Relaxed structures: amorphous SiO2/HfO2 with an oxide layer of 75% B and 25% V

Each slab has the added oxide between SiO2 below and HfO2 above. Learned potentials melted, quenched and relaxed it. DFT then relaxed only its middle, for up to 12 steps.

A slab (B6Hf24O110Si24V2), relaxed in r2SCAN:
166
Lattice="10.5 0 0 0 10.5 0 0 0 29" pbc="T T F"
O 5.556 5.339 5.373
O 2.915 6.08 5.399
O 3.831 10.454 5.412
O 4.749 7.971 5.493
O 6.627 9.704 5.516
O 1.243 9.675 5.647
O 7.293 3.114 5.925
Si 4.431 6.442 5.878
O 9.223 9.119 5.915
O 1.045 4.351 6.033
O 0.517 7.113 6.032
Si 5.069 9.499 5.952
Si 2.395 0.167 6.21
O 1.891 1.73 6.265
O 9.864 2.401 6.336
Si 1.555 5.878 6.289
Si 6.113 4.17 6.371
Si 0.204 8.68 6.423
Si 7.862 9.688 6.593
Si 0.844 2.901 6.77
O 4.822 3.277 6.843
Si 8.362 2.306 6.902
O 8.015 0.734 7.081
O 4.457 6.346 7.492
O 5.171 9.845 7.551
O 6.718 4.893 7.71
O 2.683 10.059 7.697
O 7.599 8.615 7.808
O 1.917 5.953 7.87
O 0.293 8.938 8.03
Si 4.509 2.993 8.423
O 8.348 3.036 8.373
O 0.941 3.118 8.383
Si 4.021 10.445 8.533
O 3.85 1.557 8.622
Si 3.371 5.82 8.555
Si 7.117 3.914 8.954
O 3.652 4.265 8.972
O 5.879 2.948 9.3
Si 7.471 8.915 9.427
Si 10.386 8.638 9.559
Si 0.946 2.509 9.899
O 8.972 9.37 9.892
O 3.54 6.635 9.956
O 6.97 7.496 10.009
O 3.747 9.85 10
O 6.535 10.129 10.041
O 1.831 1.177 10.13
O 10.152 7.119 10.086
O 7.596 4.834 10.164
O 9.956 2.086 10.398
O 1.111 9.214 10.423
Si 2.323 10.254 10.686
O 1.631 3.642 10.805
Si 7.114 6.174 10.938
O 5.626 5.831 11.5
Si 4.096 6.405 11.482
Si 6.521 0.216 11.594
Si 9.913 6.766 11.681
O 7.849 1.131 11.756
Si 9.364 1.64 11.842
O 0.341 5.517 12.008
O 8.335 6.466 11.969
O 5.323 1.212 12.06
Si 1.626 4.578 12.106
O 3.037 5.387 12.208
O 4.182 7.808 12.29
O 2.475 10.114 12.273
O 10.203 0.436 12.513
O 6.397 9.374 12.525
O 10.415 7.963 12.625
O 9.64 2.912 12.827
Hf 0.809 9.579 13.223
B 4.936 1.783 13.271
Si 5.201 8.574 13.329
O 1.365 3.66 13.431
B 0.222 2.96 13.688
O 3.697 1.437 13.774
O 5.641 2.646 14.028
B 3.416 0.156 14.101
O 4.362 9.671 14.158
O 5.79 7.494 14.359
O 2.196 10.418 14.745
O 0.162 2.196 14.83
O 6.994 4.931 14.836
B 8.081 4.231 15.179
O 9.421 4.633 15.178
O 0.281 9.05 15.161
O 8.248 8.063 15.593
O 7.88 3.026 15.841
Hf 5.673 3.284 15.92
Hf 6.619 6.752 15.969
O 0.035 6.556 16.2
V 9.785 8.101 16.239
B 9.66 5.414 16.386
Hf 9.807 2.514 16.492
O 3.749 3.315 16.708
Hf 1.609 9.963 16.663
O 8.833 0.763 17.039
O 5.628 5.155 17.003
O 8.405 5.813 17.005
O 2.961 8.633 17.011
O 5.915 1.751 17.135
O 0.832 1.347 17.306
O 5.814 7.962 17.332
O 10.278 4.464 17.389
O 10.487 9.094 17.519
B 3.196 2.78 17.79
O 8.36 8.507 18.236
O 3.423 1.469 18.256
V 8.776 10.198 18.371
O 2.188 3.353 18.609
Hf 5.474 1.34 18.942
O 7.178 3.684 18.859
Hf 8.659 4.961 18.909
Hf 3.206 8.336 18.908
Hf 5.641 4.991 19.018
O 2.244 6.595 18.962
O 2.005 9.995 18.986
O 7.202 0.002 19.096
Hf 6.513 8.311 19.104
Hf 1.423 1.348 19.211
Hf 1.112 5.061 19.157
O 7.211 6.34 19.314
O 9.968 0.146 19.531
O 4.772 9.866 19.48
O 4.763 3.21 19.602
O 10.096 3.369 19.602
O 10.052 6.292 19.566
O 4.761 6.92 19.57
O 0.81 1.428 21.214
O 6.06 1.429 21.212
O 0.811 4.929 21.216
O 6.061 4.93 21.214
O 0.814 8.423 21.219
O 6.062 8.426 21.215
O 3.533 1.437 21.408
O 8.783 1.427 21.406
O 3.532 4.939 21.41
O 8.784 4.931 21.41
O 3.533 8.434 21.409
O 8.785 8.428 21.409
Hf 4.648 3.187 21.696
Hf 9.899 3.18 21.697
Hf 4.651 6.685 21.698
Hf 9.902 6.68 21.701
Hf 4.649 10.184 21.695
Hf 9.899 10.179 21.697
Hf 2.063 1.435 22.798
Hf 7.311 1.428 22.797
Hf 2.063 4.935 22.802
Hf 7.314 4.929 22.799
Hf 2.066 8.433 22.803
Hf 7.314 8.428 22.799
O 0.767 3.185 23.172
O 3.209 3.186 23.222
O 6.017 3.183 23.17
O 8.458 3.177 23.22
O 0.772 6.679 23.177
O 3.215 6.687 23.229
O 6.021 6.68 23.172
O 8.463 6.68 23.227
O 0.768 10.185 23.171
O 3.209 10.186 23.221
O 6.016 10.183 23.171
O 8.459 10.178 23.221

A slab (B6Hf24O110Si24V2), relaxed in r2SCAN:
166
Lattice="10.5 0 0 0 10.5 0 0 0 29" pbc="T T F"
O 7.792 6.409 5.291
O 9.318 0.576 5.404
O 6.5 4.325 5.444
O 5.131 6.697 5.399
O 0.735 9.336 5.428
O 4.4 3.028 5.481
O 9.634 3.344 5.575
O 7.236 1.981 5.73
O 1.735 3.892 5.666
O 2.828 7.731 5.688
O 10.344 5.91 5.782
Si 6.416 5.857 5.865
Si 5.953 2.95 6.046
O 9.013 8.357 6.044
Si 8.843 1.992 6.065
Si 9.833 9.723 6.141
Si 0.259 4.372 6.185
Si 9.035 6.769 6.246
Si 2.049 9.017 6.286
Si 3.193 3.701 6.394
O 2.794 10.474 6.393
Si 3.943 6.858 6.501
O 3.531 5.275 6.875
O 3.059 2.506 7.516
O 6.294 5.914 7.495
O 9.304 1.963 7.634
O 5.747 2.725 7.635
Si 2.815 0.906 7.746
O 4.352 7.884 7.738
O 9.842 10.011 7.741
O 0.318 4.396 7.813
O 8.743 6.346 7.819
O 1.593 8.544 7.769
O 1.346 0.961 8.437
Si 10.226 0.905 8.468
O 3.918 0.04 8.631
Si 7.461 5.685 8.597
O 7.516 4.09 8.914
Si 4.302 8.972 8.981
Si 6.333 2.998 9.089
O 1.529 6.343 9.193
Si 0.706 4.946 9.286
Si 1.642 7.961 9.267
O 5.763 9.047 9.692
O 6.945 1.742 9.907
O 5.041 3.523 9.91
O 1.59 3.745 9.946
O 3.08 8.39 9.905
O 9.812 1.059 9.993
O 6.889 6.341 9.958
O 0.391 8.617 10.045
O 10.013 5.255 10.41
O 8.303 8.754 10.838
Si 6.687 9.022 11.039
Si 9.878 8.696 11.301
Si 6.991 1.504 11.522
Si 1.727 3.473 11.545
Si 4.823 3.628 11.508
Si 6.357 6.237 11.497
Si 9.985 1.171 11.586
O 5.133 5.206 11.819
O 6.548 10.461 11.796
O 3.299 3.206 11.914
O 6.092 7.781 11.927
O 0.714 2.216 11.953
Si 10.379 5.674 11.979
O 8.515 1.722 12.098
O 10.214 7.305 12.128
O 10.184 10.114 12.098
O 5.925 2.584 12.172
O 1.314 4.91 12.225
O 7.613 5.663 12.301
O 3.181 9.743 13.033
O 9.576 5.031 13.256
B 8.246 5.284 13.436
B 3.405 0.131 13.836
O 7.643 5.188 14.643
O 3.625 1.092 14.693
O 1.556 6.173 15.71
O 3.868 6.62 15.78
O 9.423 6.85 15.93
B 2.591 7.108 15.944
O 5.774 1.326 16.321
V 3.945 1.482 16.424
O 2.323 8.303 16.471
O 3.037 2.877 16.643
Hf 7.691 5.457 16.554
O 6.58 3.529 16.73
V 0.137 6.057 16.69
O 9.643 4.528 16.796
B 6.664 2.157 16.925
O 5.946 6.295 16.888
B 4.667 6.694 16.88
O 3.187 0.23 17.219
O 7.424 1.8 18.058
O 0.398 7.131 18.115
O 4.082 7.199 18.064
O 8.24 7.005 18.195
O 1.094 4.758 18.33
Hf 2.83 8.96 18.323
O 4.506 2.116 18.472
O 0.85 2.211 18.455
O 4.333 4.662 18.483
O 0.773 9.652 18.48
O 7.893 4.474 18.635
Hf 2.685 3.453 18.683
Hf 9.858 3.646 18.715
Hf 9.428 8.703 18.729
Hf 6.018 3.636 18.848
O 4.864 9.536 18.884
O 7.448 9.489 18.874
B 6.134 9.176 19.58
Hf 0.845 0.776 19.848
Hf 7.784 0.852 19.922
Hf 7.934 6.121 19.929
Hf 1.011 6.195 19.916
Hf 4.321 6.231 19.869
Hf 4.401 0.788 19.995
O 2.644 10.33 19.976
O 9.781 5.085 20.143
O 2.58 7.646 20.138
O 9.524 10.322 20.055
O 2.653 5.064 20.231
O 6.088 5.216 20.194
O 6.115 7.828 20.214
O 9.432 2.341 20.254
O 2.663 2.328 20.36
O 6.189 2.353 20.392
O 9.614 7.63 20.369
O 6.149 10.284 20.6
O 0.866 1.258 22.014
O 4.363 1.259 22.014
O 7.864 1.259 22.016
O 0.866 6.509 22.006
O 4.367 6.51 22.006
O 7.867 6.51 22.008
O 0.866 3.784 22.204
O 4.363 3.784 22.201
O 7.865 3.786 22.204
O 0.866 9.036 22.204
O 4.371 9.037 22.203
O 7.869 9.039 22.2
Hf 2.614 2.667 22.496
Hf 6.113 2.67 22.493
Hf 9.614 2.67 22.495
Hf 2.618 7.921 22.487
Hf 6.119 7.921 22.487
Hf 9.616 7.921 22.489
Hf 0.866 0.004 23.598
Hf 4.368 0.005 23.597
Hf 7.868 0.005 23.597
Hf 0.867 5.257 23.591
Hf 4.365 5.257 23.589
Hf 7.866 5.258 23.591
O 2.614 1.298 23.972
O 6.111 1.302 23.97
O 9.618 1.3 23.97
O 2.616 4.108 24.021
O 6.114 4.112 24.015
O 9.615 4.11 24.019
O 2.615 6.55 23.959
O 6.116 6.553 23.961
O 9.619 6.551 23.963
O 2.619 9.355 24.017
O 6.121 9.358 24.019
O 9.614 9.356 24.022

A slab (B6Hf24O110Si24V2), relaxed in r2SCAN:
166
Lattice="10.5 0 0 0 10.5 0 0 0 29" pbc="T T F"
O 3.676 7.601 5.214
O 3.082 10.198 5.348
O 5.307 5.463 5.429
O 2.122 2.226 5.511
O 2.661 4.949 5.504
O 0.123 4.007 5.706
O 5.762 9.239 5.721
Si 3.829 6.07 5.811
O 0.396 0.261 5.939
Si 4.127 9.036 5.893
O 7.866 4.524 5.963
O 7.292 7.121 5.954
O 8.358 9.813 6.018
Si 1.979 0.696 6.087
O 8.884 2.026 6.064
Si 1.704 3.715 6.067
Si 6.698 5.622 6.31
Si 9.169 3.607 6.388
Si 7.172 8.71 6.387
Si 9.377 0.523 6.516
O 3.804 6.419 7.394
O 4.008 9.13 7.51
O 2.336 0.606 7.681
O 1.901 3.538 7.67
O 6.119 5.39 7.862
O 9.402 3.874 7.973
O 7.287 8.563 8.021
O 9.405 0.626 8.143
O 8.967 6.445 8.257
Si 3.455 10.267 8.505
Si 4.685 5.792 8.585
Si 9.754 5.168 8.878
O 0.86 5.498 8.93
Si 8.414 7.812 8.931
O 4.608 0.813 9.028
Si 2.042 4.357 9.032
O 3.595 4.807 9.287
O 9.594 8.806 9.363
O 4.98 7.076 9.46
Si 9.843 10.413 9.57
O 3.255 9.384 9.846
O 0.859 0.099 10.166
O 1.703 3.284 10.178
O 7.416 7.387 10.3
Si 5.181 1.445 10.418
O 6.783 1.476 10.426
O 9.312 4.88 10.382
O 8.967 0.463 10.8
O 4.835 2.982 10.787
Si 5.854 7.093 10.797
Si 3.953 9.457 11.32
O 5.453 5.593 11.437
O 4.689 0.393 11.546
Si 7.942 1.446 11.534
O 5.066 8.29 11.634
Si 1.337 0.055 11.756
O 8.589 2.881 11.837
Si 1.797 3.199 11.79
Si 9.444 4.237 11.848
Si 4.716 4.175 11.897
O 1.721 1.603 12.165
O 2.588 9.585 12.199
O 0.455 3.923 12.345
O 3.1 4.08 12.253
O 0.105 9.834 12.528
O 8.823 5.327 12.856
O 7.427 0.963 13.026
O 5.494 3.763 13.26
O 0.449 7.084 13.277
O 8.822 8.003 13.642
Si 10.384 8.627 13.579
Si 9.47 6.488 13.761
B 5.59 4.397 14.479
O 5.783 5.751 14.545
V 7.257 0.806 14.78
O 0.362 9.173 14.991
O 5.621 0.261 15.301
O 9.51 5.952 15.266
B 5.332 6.771 15.347
O 4.024 7.21 15.26
O 8.355 10.207 15.261
O 3.113 5.026 15.489
O 5.488 3.618 15.604
B 2.957 6.4 15.578
O 7.636 2.088 15.812
O 3.295 1.619 15.856
O 1.855 6.926 16.148
O 6.122 7.379 16.267
O 0.903 1.028 16.547
B 9.128 5.454 16.462
Hf 10.095 10.03 16.559
V 4.566 0.621 16.667
O 7.945 4.816 16.663
Hf 3.817 3.808 16.796
B 2.189 1.364 16.903
O 5.233 1.9 17.534
Hf 7.119 3.229 17.473
O 9.969 5.648 17.542
O 8.393 8.755 17.505
O 2.908 0.225 17.611
O 2.353 2.63 17.684
O 0.387 8.721 17.778
O 5.396 9.927 17.911
O 5.46 4.418 18.002
Hf 1.246 6.811 17.99
Hf 6.607 8.18 17.968
O 2.433 5.071 18.226
O 9.394 0.359 18.469
O 8.978 3.314 18.488
O 7.4 6.613 19.037
O 2.588 8.043 18.973
O 4.892 7.36 19.2
O 7.131 1.79 19.287
Hf 9.348 8.834 19.34
B 3.828 8.204 19.406
Hf 2.187 3.505 19.546
Hf 9.117 5.301 19.472
Hf 2.179 0.113 19.6
O 10.199 7.01 19.588
Hf 5.589 0.617 19.658
O 0.939 1.74 19.717
Hf 9.335 1.801 19.698
Hf 5.66 5.472 19.702
O 3.755 1.482 19.859
O 7.34 9.418 20.003
O 0.352 4.258 20.141
O 4.02 9.414 20.122
O 3.988 4.311 20.21
O 7.34 4.399 20.18
O 0.486 9.633 20.232
O 2.173 0.351 21.782
O 5.673 0.354 21.776
O 9.164 0.353 21.779
O 2.175 5.603 21.787
O 5.677 5.605 21.788
O 9.166 5.604 21.79
O 2.177 3.074 21.975
O 5.674 3.077 21.98
O 9.172 3.077 21.978
O 2.176 8.324 21.978
O 5.679 8.323 21.981
O 9.175 8.323 21.978
Hf 0.425 4.19 22.267
Hf 3.926 4.19 22.269
Hf 7.423 4.194 22.272
Hf 0.425 9.439 22.263
Hf 3.928 9.438 22.262
Hf 7.425 9.44 22.262
Hf 2.175 1.601 23.365
Hf 5.674 1.599 23.365
Hf 9.171 1.603 23.364
Hf 2.176 6.853 23.37
Hf 5.677 6.853 23.375
Hf 9.175 6.854 23.374
O 0.418 0.306 23.735
O 3.927 0.304 23.735
O 7.42 0.307 23.736
O 0.426 5.556 23.742
O 3.926 5.556 23.744
O 0.426 2.747 23.787
O 3.922 2.746 23.794
O 7.423 2.749 23.794
O 7.423 5.557 23.752
O 0.426 7.999 23.793
O 3.926 7.998 23.792
O 7.428 8.002 23.797

A slab (B6Hf24O110Si24V2), relaxed in r2SCAN:
166
Lattice="10.5 0 0 0 10.5 0 0 0 29" pbc="T T F"
O 2.317 4.683 5.192
O 4.77 3.497 5.385
O 10.159 4.002 5.354
O 4.715 6.122 5.463
O 7.372 3.883 5.744
Si 3.841 4.795 5.784
O 1.594 2.268 5.966
Si 1.159 3.825 5.981
O 6.919 7.622 5.996
O 6.469 1.469 6.218
O 2.811 0.039 6.338
Si 6.066 3.047 6.269
Si 8.874 3.632 6.306
O 8.157 9.908 6.339
Si 5.41 7.195 6.473
O 4.389 8.449 6.541
O 8.982 2.022 6.599
O 9.612 7.793 6.753
Si 7.846 0.887 6.895
Si 8.081 8.376 6.88
Si 2.26 1.358 7.115
Si 3.17 9.232 7.231
O 3.602 4.779 7.384
O 1.856 8.238 7.398
O 1.033 4.197 7.567
O 8.996 4.578 7.629
O 5.712 3.369 7.84
O 3.384 2.216 7.927
Si 0.318 7.854 7.874
O 5.585 6.609 7.988
O 1.217 0.791 8.217
Si 4.162 3.597 8.326
O 7.567 8.204 8.44
O 7.768 0.681 8.481
Si 10.361 4.846 8.481
O 0.245 6.421 8.647
O 3.718 9.927 8.608
O 10.392 9.069 8.85
Si 6.732 6.944 9.103
Si 0.494 10.469 9.378
O 7.36 5.498 9.542
O 5.614 0.579 9.663
Si 7.065 1.216 9.85
O 3.941 3.881 9.858
O 7.148 2.826 9.999
O 9.746 0.709 10.074
O 10.357 4.383 10.054
Si 4.268 10.321 10.077
O 6.192 7.529 10.501
Si 7.167 4.304 10.655
O 1.465 10.297 10.675
O 4.072 8.902 10.814
O 3.897 6.275 10.963
Si 4.239 4.715 11.197
O 9.693 6.638 11.23
O 7.598 0.6 11.282
O 3.852 0.8 11.326
Si 4.79 7.574 11.289
O 8.99 8.874 11.33
Si 9.078 10.485 11.393
O 5.813 4.55 11.512
Si 9.843 5.039 11.483
O 8.377 4.396 11.72
B 9.43 7.753 11.965
Si 1.202 0.521 12.13
O 1.535 2.117 12.139
O 3.289 4.166 12.345
O 10.145 0.349 12.569
O 0.2 4.763 12.828
Si 3.746 0.44 12.923
O 5.026 7.678 12.871
Si 2.562 2.955 13.096
O 2.251 10.292 13.141
O 9.618 7.674 13.316
O 4.905 10.004 13.519
O 3.688 1.907 13.627
B 5.391 8.721 13.685
B 0.56 4.407 14.107
O 1.686 3.635 14.284
B 9.22 8.314 14.448
O 8.55 9.518 14.443
O 6.24 8.431 14.682
O 10.319 4.621 15.26
O 5.806 3.063 15.447
O 1.563 6.397 15.504
O 4.723 5.808 15.56
O 9.452 7.667 15.639
O 8.588 2.747 15.713
O 7.488 5.388 15.689
V 7.239 3.711 16.036
Hf 6.225 6.943 16.023
V 7.92 10.034 16.061
O 0.977 1.5 16.151
O 6.756 0.731 16.375
O 3.346 1.255 16.373
Hf 3.217 6.559 16.504
Hf 10.442 6.289 16.637
B 2.071 0.912 16.672
Hf 10.412 3.034 16.75
O 4.437 8.149 16.766
O 9.414 10.286 16.818
O 7.24 8.807 17.023
Hf 5.056 1.93 17.069
O 1.466 3.957 17.586
O 6.868 3.384 17.736
O 1.852 10.418 17.678
O 9.368 4.765 17.839
O 1.394 7.499 17.754
O 6.338 6.894 18.08
Hf 0.066 9.313 18.24
Hf 5.49 8.943 18.331
O 4.272 3.111 18.382
O 3.475 5.827 18.364
O 9.482 7.596 18.39
O 4.779 0.365 18.501
O 9.649 2.25 18.535
B 8.946 1.235 19.245
Hf 8.21 3.726 19.206
Hf 2.62 3.797 19.163
O 9.502 0.016 19.355
Hf 7.828 7.156 19.388
Hf 2.962 0.087 19.456
Hf 2.463 7.148 19.469
O 3.919 8.639 19.494
O 7.762 1.768 19.743
O 2.074 1.882 19.814
O 6.82 8.782 19.88
O 1.453 9.066 19.874
O 7.279 5.323 19.961
O 1.591 5.415 20.011
O 2.959 0.134 21.569
O 8.211 0.127 21.577
O 2.957 3.635 21.573
O 8.208 3.633 21.576
O 2.953 7.143 21.571
O 8.205 7.132 21.575
O 0.434 0.135 21.764
O 5.685 0.134 21.77
O 0.432 3.636 21.765
O 5.685 3.634 21.77
O 0.429 7.136 21.765
O 5.68 7.134 21.767
Hf 1.55 1.885 22.054
Hf 6.8 1.883 22.063
Hf 1.546 5.387 22.056
Hf 6.797 5.386 22.061
Hf 1.549 8.886 22.053
Hf 6.798 8.884 22.06
Hf 4.213 0.132 23.155
Hf 9.467 0.131 23.156
Hf 4.213 3.633 23.157
Hf 9.465 3.633 23.158
Hf 4.21 7.135 23.155
Hf 9.463 7.134 23.157
O 2.921 1.886 23.526
O 8.174 1.885 23.532
O 2.917 5.389 23.526
O 8.171 5.386 23.531
O 2.92 8.89 23.527
O 8.171 8.883 23.533
O 0.114 1.882 23.578
O 5.361 1.883 23.583
O 0.111 5.385 23.58
O 5.358 5.384 23.583
O 0.113 8.884 23.58
O 5.361 8.882 23.583

A slab (B6Hf24O110Si24V2), relaxed in r2SCAN:
166
Lattice="10.5 0 0 0 10.5 0 0 0 29" pbc="T T F"
O 1.498 8.148 5.205
O 4.139 8.991 5.335
O 9.318 9.075 5.307
O 3.448 6.298 5.625
O 6.758 9.815 5.575
Si 2.994 7.885 5.808
Si 0.307 8.926 5.996
O 0.81 10.486 6.1
Si 8.231 9.89 6.233
Si 5.265 9.789 6.261
O 5.073 0.924 6.436
O 8.931 0.849 6.625
O 4.364 3.748 6.666
O 0.397 2.699 6.878
Si 3.603 5.219 6.886
Si 0.012 1.104 6.988
Si 4.455 2.186 7.272
O 2.082 4.79 7.316
O 2.825 8.132 7.416
O 10.45 8.149 7.415
O 2.952 1.601 7.471
O 5.263 8.869 7.638
O 8.076 9.159 7.666
Si 1.056 3.74 7.986
O 4.382 6.175 7.994
O 8.307 6.559 8.086
Si 9.045 8.014 8.244
Si 4.171 7.804 8.274
O 0.596 0.721 8.486
O 5.297 2.321 8.671
Si 2.056 1.378 8.804
O 6.665 4.502 8.787
O 10.365 4.466 8.793
O 1.79 2.924 9.213
Si 7.539 5.753 9.24
Si 5.83 3.448 9.717
O 9.289 8.443 9.77
O 2.811 0.455 9.855
O 3.937 8.003 9.857
O 6.65 6.87 9.983
Si 10.13 4.994 10.329
O 8.529 5.146 10.369
O 4.453 3.872 10.49
O 0.139 6.49 10.722
O 6.815 3.176 11.027
Si 9.721 7.765 11.161
Si 2.811 0.437 11.47
O 0.145 4.055 11.527
Si 4.071 8.143 11.469
Si 6.799 7.064 11.593
O 3.784 1.624 11.923
Si 3.989 3.223 11.929
O 5.641 8.148 11.881
O 1.269 0.612 11.982
O 8.325 7.505 11.977
O 0.17 8.719 12.033
O 3.421 9.54 11.961
O 2.614 3.888 12.312
O 6.464 5.631 12.253
O 3.265 6.988 12.269
Si 6.607 4.027 12.434
Si 1.125 4.179 12.817
Si 0.384 10.078 12.866
O 5.168 3.527 12.995
O 9.401 0.068 13.379
O 1.288 5.669 13.454
O 7.716 3.828 13.604
Si 2.639 6.532 13.704
O 0.618 3.131 13.915
O 7.017 9.172 14.216
O 1.223 9.853 14.2
O 5.423 7.454 14.452
O 3.786 5.757 14.586
O 2.215 7.764 14.646
V 8.331 10.166 14.729
B 7.468 4.175 14.91
B 5.987 8.577 14.982
B 1.929 9.027 14.995
B 4.904 6.342 15.084
O 4.082 0.971 15.172
O 7.627 1.122 15.325
O 7.794 5.401 15.448
Si 0.706 3.014 15.539
O 6.719 3.299 15.71
O 1.55 1.576 15.851
O 9.095 9.381 15.951
O 9.664 3.162 16.087
O 5.626 9.102 16.139
B 7.055 2.042 16.162
O 1.764 4.012 16.202
O 5.605 5.84 16.154
O 2.358 9.524 16.198
V 3.066 0.863 16.36
B 6.984 6.083 16.354
O 7.391 6.965 17.316
O 6.772 1.837 17.471
O 3.681 2.251 17.584
O 0.414 7.716 17.874
O 3.814 10.298 17.913
O 0.313 5 18.044
O 3.766 7.696 17.951
O 0.358 10.219 18.036
O 0.461 2.485 18.132
Hf 9.312 3.661 18.059
O 7.348 4.475 18.06
O 3.893 4.801 18.061
Hf 5.467 8.871 18.115
Hf 9.257 8.943 18.14
O 7.369 9.762 18.132
Hf 5.529 3.593 18.187
Hf 2.083 3.741 18.19
Hf 2.069 8.847 18.269
O 8.868 2.104 19.337
Hf 7.289 0.84 19.417
Hf 7.376 6.101 19.398
Hf 0.344 1.067 19.502
Hf 3.806 1.078 19.517
Hf 3.853 6.288 19.458
Hf 0.324 6.351 19.482
O 5.737 7.362 19.475
O 8.969 7.43 19.487
O 5.561 2.191 19.61
O 2.197 2.218 19.751
O 2.089 7.437 19.763
O 5.609 4.86 19.892
O 9.105 4.899 19.919
O 2.09 4.954 19.904
O 5.502 10.124 19.872
O 9.126 10.148 19.913
O 2.12 10.153 19.905
O 0.344 0.791 21.579
O 3.829 0.784 21.573
O 7.349 0.786 21.578
O 0.345 6.041 21.574
O 3.845 6.037 21.577
O 7.327 6.04 21.578
O 0.339 3.518 21.776
O 3.838 3.508 21.76
O 7.334 3.513 21.766
O 0.344 8.764 21.766
O 3.842 8.76 21.768
O 7.346 8.764 21.776
Hf 2.092 4.631 22.057
Hf 5.584 4.633 22.061
Hf 9.086 4.629 22.059
Hf 2.093 9.881 22.059
Hf 5.592 9.875 22.058
Hf 9.096 9.883 22.065
Hf 0.34 2.045 23.162
Hf 3.836 2.044 23.154
Hf 7.337 2.047 23.157
Hf 0.344 7.297 23.157
Hf 3.841 7.293 23.161
Hf 7.34 7.293 23.163
O 2.088 0.753 23.534
O 5.586 0.753 23.521
O 9.094 0.755 23.536
O 2.093 6.004 23.528
O 5.586 6.001 23.539
O 9.089 6.003 23.525
O 2.093 3.195 23.585
O 5.584 3.193 23.585
O 9.082 3.194 23.584
O 2.091 8.445 23.587
O 5.591 8.443 23.588
O 9.096 8.443 23.588

A slab (B6Hf24O110Si24V2), relaxed in r2SCAN:
166
Lattice="10.5 0 0 0 10.5 0 0 0 29" pbc="T T F"
O 9.98 6.447 5.193
O 8.835 9.25 5.214
O 1.002 4.284 5.539
O 8.344 1.584 5.62
Si 9.176 7.733 5.831
O 8.813 4.104 5.934
O 4.013 0.08 5.995
O 3.7 4.014 5.957
Si 10.143 5.045 6.033
O 7.734 7.048 6.024
O 5.351 8.254 5.987
Si 8.335 0.041 6.143
O 2.123 1.965 6.06
O 6.27 3.27 6.205
Si 2.203 3.553 6.365
O 1.362 9.98 6.418
Si 7.845 2.907 6.456
O 6.756 10.362 6.482
Si 2.582 0.539 6.647
O 5.545 5.747 6.575
Si 5.262 9.753 6.611
Si 6.294 7.138 6.705
Si 5.084 4.227 6.773
O 10.095 8.07 7.128
O 9.394 0.018 7.398
Si 0.196 9.522 7.484
O 10.331 5.324 7.636
O 1.98 3.914 7.953
O 7.871 2.614 8.071
O 2.798 0.661 8.246
O 4.989 9.603 8.198
O 4.756 4.007 8.342
O 6.611 7.559 8.252
Si 0.583 4.335 8.682
O 10.26 2.956 8.855
O 0.914 9.46 8.932
Si 5.738 8.542 9.17
Si 1.998 0.049 9.499
Si 8.758 2.773 9.454
Si 4.445 3.933 9.892
O 4.567 7.779 9.972
O 0.711 5.099 10.096
O 1.377 1.296 10.275
O 8.394 4.148 10.287
O 6.762 9.12 10.266
O 3.303 4.971 10.401
O 8.713 1.488 10.458
O 4.154 2.438 10.511
O 2.956 9.811 10.551
O 5.759 4.467 10.657
O 8.138 6.83 10.694
Si 3.673 8.504 11.114
Si 7.818 8.337 11.232
Si 8.295 5.35 11.397
O 8.961 9.465 11.411
O 2.644 7.365 11.564
Si 0.542 4.729 11.675
Si 9.019 0.565 11.801
Si 1.147 1.737 11.809
O 0.393 3.149 11.819
Si 3.103 5.833 11.774
Si 4.134 2.086 12.117
O 9.698 5.419 12.219
Si 5.638 4.657 12.269
O 4.633 8.95 12.319
O 0.047 0.714 12.384
O 1.838 5.18 12.538
O 4.975 0.793 12.581
O 2.586 1.867 12.561
O 7.167 5.071 12.565
O 4.511 5.802 12.6
O 7.199 8.001 12.693
O 4.937 3.301 12.853
B 5.202 10.002 12.91
O 8.025 0.959 12.994
B 7.102 8.739 13.814
O 6.188 9.786 13.881
O 1.451 9.869 14.648
O 3.404 8.289 14.674
Hf 7.203 1.241 14.815
O 7.04 3.152 14.869
O 7.952 8.6 14.853
O 0.297 2.558 14.979
B 2.146 8.746 14.968
B 10.059 3.428 15.545
B 8.449 7.466 15.457
O 7.78 6.307 15.566
O 5.42 0.929 15.791
O 1.54 7.828 15.849
Hf 0.645 0.692 15.965
O 8.755 0.89 16.024
O 5.188 5.493 15.992
O 9.339 4.273 16.119
Hf 3.71 6.823 16.094
O 9.699 7.467 16.064
Hf 6.959 4.588 16.235
O 2.572 0.961 16.373
B 0.403 8.152 16.642
V 4.172 1.124 16.957
O 0.232 9.526 17.064
O 2.385 5.673 17.18
O 4.167 2.748 17.481
O 3.985 7.916 17.59
O 0.143 1.871 17.746
O 7.245 2.81 17.651
O 7.698 7.992 17.727
Hf 9.007 6.585 17.94
O 0.5 7.449 17.96
Hf 8.52 1.23 18.066
O 7.662 5.196 18.181
O 4.332 0.101 18.297
O 6.972 0.126 18.459
O 0.03 5.07 18.669
V 1.649 5.926 18.664
Hf 0.472 3.119 19.309
O 5.289 4.723 19.331
Hf 3.822 8.888 19.287
Hf 3.955 3.288 19.417
Hf 6.988 3.735 19.445
Hf 0.339 9.029 19.378
Hf 7.417 8.974 19.369
O 9.285 10.229 19.392
O 2.256 4.587 19.531
O 2.056 9.824 19.511
O 9.019 2.536 19.76
O 2.203 7.23 19.772
O 9.145 7.503 19.823
O 2.134 2.175 19.877
O 5.621 2.248 19.928
O 5.633 8.106 19.869
O 0.36 3.45 21.504
O 3.858 3.448 21.507
O 7.363 3.453 21.51
O 0.365 8.699 21.517
O 3.874 8.702 21.515
O 7.369 8.704 21.52
O 0.365 0.925 21.698
O 3.865 0.926 21.705
O 7.365 0.929 21.711
O 0.365 6.178 21.703
O 3.865 6.179 21.702
O 7.364 6.179 21.709
Hf 2.114 2.043 21.989
Hf 5.614 2.044 21.996
Hf 9.116 2.044 21.992
Hf 2.115 7.295 21.997
Hf 5.616 7.296 22.001
Hf 9.116 7.298 22.002
Hf 0.362 4.708 23.087
Hf 3.861 4.708 23.089
Hf 7.363 4.709 23.093
Hf 0.367 9.962 23.094
Hf 3.866 9.96 23.096
Hf 7.366 9.962 23.101
O 2.113 0.612 23.52
O 5.613 0.612 23.525
O 9.12 0.613 23.522
O 2.111 3.419 23.457
O 5.612 3.419 23.463
O 9.114 3.42 23.461
O 2.114 5.858 23.518
O 5.611 5.858 23.524
O 9.116 5.859 23.522
O 2.118 8.67 23.466
O 5.617 8.672 23.471
O 9.117 8.671 23.474
